Relaxed structures from a DFT study of these cases:
- interstitial H in Ti2N (P42/mnm)
- a neutral N vacancy in Ti2N (P42/mnm)
- H trapped at a vacancy of N in Ti2N (P42/mnm)
- a neutral Ti vacancy in Ti2N (P42/mnm)
- H trapped at a vacancy of Ti in Ti2N (P42/mnm)
- H migration by the interstitial mechanism in Ti2N (P42/mnm)

They can include metastable forms, forms that only their symmetry keeps from distorting, and reference structures, such as a clean host or a free molecule. Many lattices were held, and may come from another functional. Learned potentials proposed many of the starting structures, and made any amorphous part.

A supercell (1 H, 32 N and 64 Ti atoms), relaxed in r2SCAN:
97
Lattice="0 9.8862 6.0565 9.8862 0 -6.0565 0 9.8862 -6.0565" pbc="T T T"
Ti 8.88 10.894 -10.599
Ti 8.42 8.421 -9.086
Ti 8.88 5.95 -7.573
N 7.417 7.416 -7.57
Ti 5.949 8.879 -7.572
Ti 3.936 10.888 -7.572
Ti 8.88 10.894 -7.571
N 7.412 12.357 -7.57
Ti 8.88 15.838 -7.57
Ti 8.418 3.478 -6.057
N 4.947 4.941 -6.054
N 9.882 4.946 -6.057
Ti 6.412 6.409 -6.055
Ti 3.476 8.422 -6.054
Ti 8.421 8.421 -6.055
N 4.943 9.884 -6.057
N 9.885 9.889 -6.057
Ti 6.406 11.352 -6.057
Ti 3.492 13.346 -6.073
Ti 8.415 13.365 -6.055
N 4.945 14.826 -6.058
N 9.881 14.832 -6.054
Ti 3.945 15.848 -4.55
N 7.412 2.47 -4.544
Ti 5.948 3.937 -4.542
Ti 3.936 5.951 -4.543
Ti 8.88 5.95 -4.541
N 2.469 7.416 -4.542
N 7.415 7.415 -4.542
Ti 1.004 8.88 -4.543
Ti 5.949 8.88 -4.542
Ti 3.94 10.895 -4.541
Ti 8.879 10.892 -4.541
N 2.474 12.351 -4.548
N 7.413 12.357 -4.543
Ti 5.948 13.823 -4.541
Ti 8.878 15.834 -4.542
N 7.415 17.302 -4.543
H 2.473 14.835 -3.786
N 4.943 -0.001 -3.029
Ti 6.408 1.464 -3.029
Ti 3.477 3.478 -3.028
Ti 8.42 3.475 -3.031
N 4.943 4.946 -3.029
N 9.878 4.939 -3.026
Ti 1.463 6.409 -3.028
Ti 6.408 6.41 -3.028
Ti 3.477 8.421 -3.029
Ti 8.421 8.419 -3.029
N -0.001 9.888 -3.028
N 4.943 9.885 -3.027
N 9.884 9.888 -3.027
Ti 1.466 11.353 -3.031
Ti 6.407 11.352 -3.028
Ti 3.489 13.358 -3.019
Ti 8.42 13.362 -3.028
N 4.951 14.831 -3.024
N 9.884 14.828 -3.029
Ti 6.406 16.298 -3.029
N 2.469 2.468 -1.517
Ti 1.006 3.939 -1.515
Ti 5.949 3.937 -1.518
Ti 3.934 5.947 -1.514
N 2.473 7.419 -1.517
N 7.415 7.416 -1.514
Ti 1.006 8.885 -1.516
Ti 5.95 8.881 -1.515
Ti 3.936 10.891 -1.514
Ti 8.878 10.891 -1.516
N 2.468 12.355 -1.513
N 7.414 12.356 -1.514
Ti 0.987 13.809 -1.499
Ti 5.949 13.821 -1.512
Ti 3.954 15.85 -1.497
N 2.474 17.305 -1.514
Ti 1.462 1.466 -0.001
Ti 1.45 6.425 -0.016
Ti 6.409 6.408 -0.001
Ti 3.479 8.42 -0.001
Ti 8.419 8.422 0.001
N 4.944 9.885 0
N 9.884 9.887 -0.001
Ti 1.465 11.352 0.003
Ti 6.409 11.35 0
Ti 3.474 13.366 0
Ti 1.467 16.294 -0.001
Ti 0.999 3.928 1.504
N 2.467 7.422 1.51
Ti 1.003 8.878 1.516
Ti 5.947 8.878 1.514
Ti 3.938 10.892 1.514
N 2.473 12.358 1.514
Ti 1.005 13.823 1.514
Ti 1.453 6.416 3.037
Ti 3.478 8.42 3.026
Ti 1.466 11.351 3.026
Ti 1.006 8.883 4.543

A supercell (1 H, 31 N and 64 Ti atoms), relaxed in r2SCAN:
96
Lattice="0 9.8862 6.0565 9.8862 0 -6.0565 0 9.8862 -6.0565" pbc="T T T"
Ti 8.861 10.912 -10.526
Ti 8.425 8.425 -9.102
Ti 6.416 11.347 -9.08
Ti 8.425 13.356 -9.08
Ti 8.879 5.947 -7.567
N 7.414 7.414 -7.573
Ti 5.947 8.879 -7.567
Ti 3.946 10.9 -7.569
Ti 8.879 10.893 -7.572
N 7.411 12.361 -7.563
Ti 8.872 15.826 -7.569
Ti 8.426 3.459 -6.056
N 4.943 4.943 -6.056
N 9.884 4.939 -6.056
Ti 6.409 6.409 -6.056
Ti 3.459 8.426 -6.056
Ti 8.417 8.417 -6.056
N 4.939 9.884 -6.056
Ti 6.405 11.355 -6.056
Ti 8.417 13.367 -6.056
N 7.407 2.479 -4.542
Ti 5.949 3.938 -4.542
Ti 3.937 5.949 -4.543
Ti 8.879 5.947 -4.546
N 2.479 7.408 -4.542
N 7.414 7.414 -4.539
Ti 1.025 8.861 -4.47
Ti 5.947 8.879 -4.546
Ti 3.946 10.9 -4.543
Ti 8.879 10.893 -4.541
N 2.464 12.351 -4.548
N 7.411 12.361 -4.549
Ti 5.948 13.824 -4.544
Ti 3.938 15.834 -4.544
Ti 8.872 15.826 -4.543
N 7.422 17.308 -4.548
N 4.943 0 -3.028
Ti 3.478 3.478 -3.029
N 0 4.943 -3.028
N 4.943 4.943 -3.027
Ti 1.461 6.416 -3.024
Ti 6.409 6.409 -3.029
Ti 3.47 8.425 -3.024
Ti 8.425 8.425 -3.01
N 0 9.886 -2.99
N 4.943 9.886 -3.028
Ti 1.461 11.347 -3.046
Ti 6.416 11.348 -3.032
Ti 3.478 13.364 -3.027
Ti 8.425 13.356 -3.032
N 4.943 14.829 -3.029
Ti 6.409 16.295 -3.027
Ti 8.861 10.912 -1.586
N 2.464 2.464 -1.508
Ti 1.014 3.946 -1.513
Ti 5.948 3.938 -1.512
Ti 3.938 5.948 -1.512
N 2.475 7.411 -1.507
N 7.422 7.422 -1.508
Ti 1.007 8.879 -1.515
Ti 5.94 8.873 -1.513
Ti 3.939 10.893 -1.51
N 2.472 12.358 -1.517
N 7.407 12.365 -1.514
Ti 1.007 13.826 -1.51
Ti 5.949 13.824 -1.514
Ti 3.937 15.835 -1.514
N 2.479 17.294 -1.514
H 0.002 0.002 0
Ti 1.436 1.437 0
Ti 3.474 3.474 0
N 4.943 4.943 0
Ti 1.469 6.405 0
Ti 6.412 6.412 0
Ti 3.481 8.417 0
Ti 8.45 8.449 0
N 0 9.886 0
N 4.948 9.889 0
Ti 6.427 11.347 0
Ti 1.469 11.356 0
Ti 3.477 13.364 0
N 0.002 14.834 0
Ti 1.46 16.314 0
Ti 1.014 3.946 1.513
N 2.475 7.411 1.507
Ti 1.007 8.879 1.516
Ti 5.94 8.873 1.513
Ti 3.939 10.893 1.511
N 2.472 12.358 1.517
Ti 1.007 13.826 1.511
N 0 4.943 3.029
Ti 1.461 6.416 3.024
Ti 3.47 8.425 3.024
N 0 9.886 2.991
Ti 1.461 11.347 3.046
Ti 1.025 8.861 4.47

A supercell (1 H, 31 N and 64 Ti atoms), relaxed in r2SCAN:
96
Lattice="0 9.8862 6.0565 9.8862 0 -6.0565 0 9.8862 -6.0565" pbc="T T T"
Ti 8.884 10.914 -10.528
Ti 8.423 8.433 -9.103
Ti 6.422 11.344 -9.082
Ti 8.421 13.359 -9.082
Ti 8.883 5.953 -7.57
N 7.415 7.415 -7.574
Ti 5.944 8.874 -7.57
Ti 3.951 10.902 -7.57
Ti 8.886 10.897 -7.567
N 7.412 12.36 -7.566
Ti 8.872 15.827 -7.574
Ti 8.413 3.49 -6.057
N 4.94 4.946 -6.057
N 9.885 4.941 -6.057
Ti 6.413 6.403 -6.057
Ti 3.455 8.429 -6.057
Ti 8.414 8.419 -6.057
N 4.941 9.883 -6.057
Ti 1.449 11.312 -6.057
Ti 6.411 11.351 -6.057
Ti 8.414 13.37 -6.057
N 9.885 14.832 -6.057
Ti 6.413 16.292 -6.057
Ti 8.463 18.334 -6.058
N 7.42 17.306 -4.552
N 7.411 2.483 -4.544
Ti 5.944 3.934 -4.545
Ti 3.937 5.951 -4.544
Ti 8.883 5.953 -4.544
N 2.475 7.409 -4.543
N 7.415 7.414 -4.541
Ti 1.016 8.863 -4.479
Ti 5.944 8.874 -4.544
Ti 3.951 10.902 -4.544
Ti 8.885 10.897 -4.547
N 2.464 12.348 -4.55
N 7.412 12.36 -4.548
Ti 5.946 13.82 -4.545
Ti 3.94 15.838 -4.544
Ti 8.873 15.827 -4.541
N 4.941 0.001 -3.028
Ti 3.474 3.48 -3.028
N 0.001 4.942 -3.029
N 4.941 4.944 -3.028
Ti 1.465 6.412 -3.025
Ti 6.412 6.405 -3.031
Ti 3.466 8.426 -3.025
Ti 8.423 8.433 -3.011
N 0.005 9.892 -2.991
N 4.942 9.887 -3.03
Ti 1.47 11.342 -3.044
Ti 6.422 11.344 -3.032
Ti 3.474 13.366 -3.03
Ti 8.421 13.36 -3.032
N 0.001 14.828 -3.029
N 4.941 14.83 -3.03
Ti 6.412 16.291 -3.027
Ti 8.885 10.914 -1.587
N 2.465 2.462 -1.508
Ti 1.008 3.94 -1.515
Ti 5.946 3.934 -1.513
Ti 3.94 5.952 -1.513
N 2.472 7.411 -1.508
N 7.42 7.42 -1.506
Ti 1.003 8.878 -1.515
Ti 5.92 8.852 -1.524
Ti 3.944 10.895 -1.511
N 2.475 12.359 -1.517
N 7.411 12.369 -1.513
Ti 1.006 13.824 -1.512
Ti 5.943 13.82 -1.513
Ti 3.937 15.838 -1.513
N 2.475 17.295 -1.514
Ti 3.472 3.476 -0.001
N 4.941 4.942 -0.001
Ti 1.469 6.403 -0.001
Ti 3.477 8.419 -0.001
N 0.002 9.887 -0.001
N 4.954 9.882 -0.001
H 7.99 10.288 -0.001
Ti 1.477 11.352 -0.001
Ti 6.408 11.368 0
Ti 3.478 13.364 -0.001
Ti 1.454 16.314 -0.001
Ti 1.008 3.94 1.514
N 2.472 7.411 1.507
Ti 1.003 8.878 1.514
Ti 5.92 8.852 1.523
Ti 3.944 10.895 1.51
N 2.475 12.359 1.516
Ti 1.006 13.824 1.511
Ti 1.465 6.412 3.024
Ti 3.466 8.426 3.024
N 0.004 9.892 2.989
Ti 1.47 11.342 3.043
Ti 1.016 8.864 4.478

A supercell (1 H, 32 N and 63 Ti atoms), relaxed in r2SCAN:
96
Lattice="0 9.8862 6.0565 9.8862 0 -6.0565 0 9.8862 -6.0565" pbc="T T T"
Ti 8.922 10.923 -10.664
Ti 8.427 8.44 -9.086
Ti 6.413 11.346 -9.089
Ti 8.887 5.956 -7.574
N 7.418 7.423 -7.572
Ti 5.946 8.887 -7.576
Ti 3.902 10.899 -7.58
Ti 8.884 10.891 -7.58
N 7.408 12.35 -7.571
Ti 8.88 15.837 -7.577
H 9.715 2.309 -6.06
Ti 8.344 3.539 -6.057
N 4.943 4.944 -6.057
Ti 6.412 6.413 -6.057
Ti 3.521 8.346 -6.057
Ti 8.421 8.433 -6.057
N 4.893 9.885 -6.057
Ti 6.393 11.344 -6.057
Ti 8.411 13.363 -6.057
N 9.875 14.83 -6.056
Ti 6.4 16.283 -6.057
Ti 1.011 8.888 -4.586
Ti 5.938 13.815 -4.55
Ti 3.933 15.833 -4.551
N 7.409 2.47 -4.539
Ti 5.937 3.933 -4.544
Ti 3.94 5.936 -4.541
Ti 8.887 5.956 -4.54
N 2.473 7.396 -4.539
N 7.418 7.423 -4.541
Ti 5.946 8.887 -4.537
Ti 3.901 10.899 -4.533
Ti 8.884 10.891 -4.534
N 2.467 12.356 -4.515
N 7.408 12.35 -4.543
Ti 8.88 15.837 -4.536
N 7.413 17.303 -4.545
Ti 3.483 3.496 -3.07
N 0.028 9.921 -3.072
N 4.928 0.011 -3.022
Ti 8.413 3.48 -3.03
N 0.007 4.933 -3.022
N 4.949 4.948 -3.019
Ti 1.47 6.403 -3.031
Ti 6.411 6.41 -3.028
Ti 3.469 8.421 -3.041
Ti 8.427 8.44 -3.027
N 4.928 9.897 -3.034
Ti 6.413 11.346 -3.024
Ti 1.492 11.375 -2.999
Ti 3.484 13.382 -2.987
Ti 8.413 13.366 -3.027
N 0.008 14.819 -3.035
N 4.949 14.835 -3.038
Ti 1.47 16.289 -3.026
Ti 6.411 16.296 -3.029
Ti 3.469 18.308 -3.016
N 2.467 2.47 -1.541
Ti 1 3.899 -1.522
Ti 5.938 3.928 -1.506
Ti 3.934 5.947 -1.506
N 2.464 7.414 -1.516
N 7.413 7.416 -1.512
Ti 0.996 8.88 -1.52
Ti 5.939 8.874 -1.524
Ti 3.943 10.895 -1.512
N 2.473 12.363 -1.501
N 7.408 12.356 -1.518
Ti 0.998 13.823 -1.511
Ti 5.937 13.819 -1.512
Ti 3.94 15.823 -1.515
N 2.473 17.283 -1.517
Ti 8.923 10.923 -1.449
Ti 3.415 3.425 0
N 0.004 4.922 0
N 4.917 4.918 0
Ti 1.467 6.393 0
Ti 3.47 8.42 0
Ti 8.396 8.409 0
N 0.001 9.891 0
N 4.941 9.879 0
Ti 1.464 11.346 0
Ti 6.411 11.343 0
Ti 3.478 13.37 0
Ti 1.465 16.289 0
N 0.028 19.738 0
Ti 1.001 3.9 1.522
N 2.464 7.414 1.516
Ti 0.996 8.88 1.52
Ti 5.939 8.875 1.523
Ti 3.943 10.895 1.512
N 2.473 12.362 1.501
Ti 0.998 13.823 1.511
Ti 1.492 11.375 2.999
N 0.028 9.921 3.071
Ti 1.011 8.888 4.586

A supercell (1 H, 32 N and 63 Ti atoms), relaxed in r2SCAN:
96
Lattice="0 9.8862 6.0565 9.8862 0 -6.0565 0 9.8862 -6.0565" pbc="T T T"
Ti 8.906 10.907 -10.651
Ti 8.429 8.438 -9.088
Ti 8.888 5.956 -7.577
N 7.417 7.424 -7.572
Ti 5.945 8.888 -7.577
Ti 3.935 10.942 -7.568
Ti 8.886 10.892 -7.578
N 7.416 12.353 -7.571
Ti 8.884 15.84 -7.578
Ti 8.345 3.528 -6.058
N 4.942 4.943 -6.056
N 9.882 4.902 -6.057
Ti 6.412 6.411 -6.058
Ti 8.42 8.432 -6.058
N 0.02 9.908 -6.053
N 4.896 9.884 -6.057
Ti 6.4 11.342 -6.056
Ti 8.412 13.365 -6.056
N 9.875 14.83 -6.056
Ti 6.402 16.283 -6.057
Ti 3.523 8.346 -6.041
Ti 1.01 8.895 -4.593
N 7.405 2.472 -4.541
Ti 5.935 3.935 -4.54
Ti 3.94 5.938 -4.539
Ti 8.89 5.957 -4.538
N 2.469 7.4 -4.538
N 7.416 7.421 -4.543
Ti 5.947 8.886 -4.537
Ti 3.904 10.903 -4.533
Ti 8.89 10.895 -4.533
N 2.469 12.359 -4.513
N 7.414 12.352 -4.541
Ti 5.944 13.818 -4.548
Ti 3.936 15.836 -4.55
Ti 8.879 15.836 -4.534
N 7.412 17.302 -4.545
Ti 3.491 3.495 -3.072
N 0.033 9.919 -3.069
N 4.931 0.018 -3.024
Ti 6.409 1.467 -3.031
Ti 8.417 3.476 -3.041
N 0.008 4.931 -3.024
N 4.952 4.951 -3.019
Ti 1.468 6.405 -3.031
Ti 6.414 6.409 -3.028
Ti 3.468 8.425 -3.041
Ti 8.428 8.439 -3.023
N 4.93 9.899 -3.034
Ti 1.496 11.377 -2.995
Ti 6.41 11.351 -3.025
Ti 3.489 13.384 -2.983
Ti 8.417 13.363 -3.017
N 0.009 14.818 -3.034
N 4.951 14.838 -3.038
Ti 1.471 16.287 -3.026
Ti 6.413 16.296 -3.028
N 2.478 2.507 -1.543
Ti 1.005 3.903 -1.522
Ti 5.941 3.927 -1.507
Ti 3.938 5.953 -1.507
N 2.465 7.414 -1.516
N 7.409 7.415 -1.51
Ti 0.998 8.88 -1.523
Ti 5.938 8.874 -1.523
Ti 3.946 10.897 -1.509
Ti 8.91 10.904 -1.462
N 2.474 12.364 -1.501
N 7.405 12.356 -1.518
Ti 1 13.826 -1.51
Ti 5.934 13.821 -1.517
Ti 3.942 15.833 -1.517
N 2.472 17.285 -1.514
Ti 3.42 3.432 0.007
N 4.92 4.92 0
Ti 1.462 6.391 -0.003
Ti 3.469 8.419 0.001
Ti 8.391 8.414 0
N 0.001 9.894 -0.001
N 4.946 9.875 -0.003
Ti 1.467 11.347 -0.005
Ti 6.421 11.342 -0.001
Ti 3.478 13.371 -0.002
Ti 1.461 16.293 0.002
Ti 1.006 3.9 1.521
N 2.463 7.411 1.514
Ti 0.982 8.862 1.506
Ti 5.936 8.874 1.522
Ti 3.957 10.908 1.494
N 2.473 12.357 1.506
Ti 0.999 13.822 1.51
Ti 3.459 8.439 3.027
Ti 1.511 11.357 3.014
N 0.027 9.913 3.061
H 2.477 9.888 3.964
Ti 0.965 8.851 4.597
